Relaxed crystal structures

LiAgSiS3 (Cc), relaxed in HSE06:
{"group": "Cc", "cell": {"a": 11.717, "b": 6.859, "c": 6.139, "beta": 89.98}, "sites": [["Ag", "4a", 0.168, 0.3468, 0.992], ["Li", "4a", 0.8427, 0.35, 0.0014], ["Si", "4a", 0.0032, 0.159, 0.4779], ["S", "4a", -0.0043, 0.135, 0.8411], ["S", "4a", 0.1585, 0.2893, 0.4048], ["S", "4a", 0.8588, 0.3149, 0.388]]}

AgCuSiS3 (Cc), relaxed in HSE06:
{"group": "Cc", "cell": {"a": 11.39, "b": 6.71, "c": 6.168, "beta": 89.99}, "sites": [["Ag", "4a", 0.168, 0.3469, 0.992], ["Cu", "4a", 0.8526, 0.3507, 1.0069], ["Si", "4a", 0.0061, 0.1601, 0.4724], ["S", "4a", -0.0093, 0.1397, 0.8345], ["S", "4a", 0.1689, 0.2838, 0.4005], ["S", "4a", 0.8603, 0.3277, 0.3763]]}

LiAg2CuSi2S6 (Pc), relaxed in HSE06:
{"group": "Pc", "cell": {"a": 11.611, "b": 6.784, "c": 6.169, "beta": 90.4}, "sites": [["Cu", "2a", 0.153, 0.3467, 0.005], ["Li", "2a", 0.8399, 0.3488, -0.0037], ["Ag", "2a", 0.3295, 0.8503, 1.0048], ["Ag", "2a", 0.6624, 0.8494, 1.0085], ["Si", "2a", 0.0038, 0.164, 0.4704], ["Si", "2a", 0.4916, 0.6545, 0.4881], ["S", "2a", 0.0116, 0.1374, 0.8357], ["S", "2a", 0.4944, 0.6388, 0.848], ["S", "2a", 0.1474, 0.329, 0.3784], ["S", "2a", 0.8511, 0.3045, 0.3869], ["S", "2a", 0.3355, 0.7895, 0.4094], ["S", "2a", 0.6467, 0.7904, 0.4121]]}

LiAgSiS3 (C2221), relaxed in r2SCAN:
{"group": "C222_1", "cell": {"a": 15.789, "b": 5.794, "c": 5.375}, "sites": [["Si", "4a", 0.0802, 0, 0], ["Li", "4a", 0.419, 0, 0], ["Ag", "4a", 0.7624, 0, 0], ["S", "4b", 0, 0.7929, 0.25], ["S", "8c", 0.1491, 0.2396, 0.2056]]}

AgMgAlS3 (C2221), relaxed in HSE06:
{"group": "C222_1", "cell": {"a": 16.923, "b": 5.645, "c": 5.536}, "sites": [["Al", "4a", 0.082, 0, 0], ["Mg", "4a", 0.4156, 0, 0], ["Ag", "4a", 0.7569, 0, 0], ["S", "4b", 0, 0.7751, 0.25], ["S", "8c", 0.153, 0.2434, 0.2242]]}

Ag3MgAl3S7 (R3), relaxed in r2SCAN:
{"group": "R3", "cell": {"a": 10.392, "c": 9.684}, "sites": [["Mg", "3a", 0, 0, 0.254], ["Al", "9b", 0.4168, 0.1331, 0.2636], ["Ag", "9b", 0.5726, 0.8571, 0.2654], ["S", "3a", 0, 0, -0.015], ["S", "9b", 0.411, 0.1302, 0.0302], ["S", "9b", 0.5767, 0.8425, 0.0069]]}

AgAl2PSeS (Cmc21), relaxed in HSE06:
{"group": "Cmc2_1", "cell": {"a": 3.815, "b": 21.351, "c": 6.524}, "sites": [["Ag", "4a", 0, 0.0479, 0], ["Al", "4a", 0, 0.619, 0.4773], ["Al", "4a", 0, 0.7263, -0.0329], ["P", "4a", 0, 0.7209, 0.3365], ["S", "4a", 0, 0.0657, 0.3852], ["Se", "4a", 0, 0.6216, 0.8415]]}

AgAl2PSeS (C2), relaxed in HSE06:
{"group": "C2", "cell": {"a": 12.609, "b": 16.534, "c": 8.907, "beta": 134.54}, "sites": [["Ag", "2b", 0, 0.75, 0.5], ["Ag", "4c", 0.621, 0.0962, 0.3397], ["Ag", "4c", 0.296, 0.929, 0.8841], ["Al", "2b", 0, 0.4252, 0.5], ["Al", "2b", 0, 0.0916, 0.5], ["Al", "4c", 0.1868, 0.0969, 0.085], ["Al", "4c", 0.8978, 0.9288, 0.7066], ["Al", "4c", 0.2974, 0.2626, 0.8783], ["Al", "4c", 0.9166, 0.259, 0.7222], ["P", "2a", 0, 0.0114, 0], ["P", "4c", 0.1075, 0.1769, 0.7968], ["P", "4c", 0.3088, 0.8448, 0.4241], ["S", "2a", 0, 0.3357, 0], ["S", "4c", 0.8302, 0.009, 0.4434], ["S", "4c", 0.2596, 0.1815, 0.3422], ["Se", "2a", 0, 0.6784, 0], ["Se", "4c", 0.3925, 0.0142, 0.2106], ["Se", "4c", 0.0915, 0.841, 0.8169]]}
